Relaxed crystal structures

Mn2TeSe (R-3m), relaxed in r2SCAN:
{"group": "R-3m", "cell": {"a": 3.974, "c": 19.498}, "sites": [["Se", "3a", 0, 0, 0], ["Te", "3b", 0, 0, 0.5], ["Mn", "6c", 0, 0, 0.2566]]}

Mn2NI (R-3m), relaxed in r2SCAN:
{"group": "R-3m", "cell": {"a": 3.509, "c": 18.912}, "sites": [["N", "3a", 0, 0, 0], ["I", "3b", 0, 0, 0.5], ["Mn", "6c", 0, 0, 0.2857]]}

FeAuO2 (R-3m), relaxed in r2SCAN:
{"group": "R-3m", "cell": {"a": 3.055, "c": 18.388}, "sites": [["Au", "3a", 0, 0, 0], ["Fe", "3b", 0, 0, 0.5], ["O", "6c", 0, 0, 0.1118]]}

AuCrTe2 (R-3m), relaxed in r2SCAN:
{"group": "R-3m", "cell": {"a": 4.048, "c": 24.025}, "sites": [["Au", "3a", 0, 0, 0], ["Cr", "3b", 0, 0, 0.5], ["Te", "6c", 0, 0, 0.1072]]}

FeO2H (R-3m), relaxed in r2SCAN:
{"group": "R-3m", "cell": {"a": 3.038, "c": 13.299}, "sites": [["H", "3a", 0, 0, 0], ["Fe", "3b", 0, 0, 0.5], ["O", "6c", 0, 0, 0.0903]]}
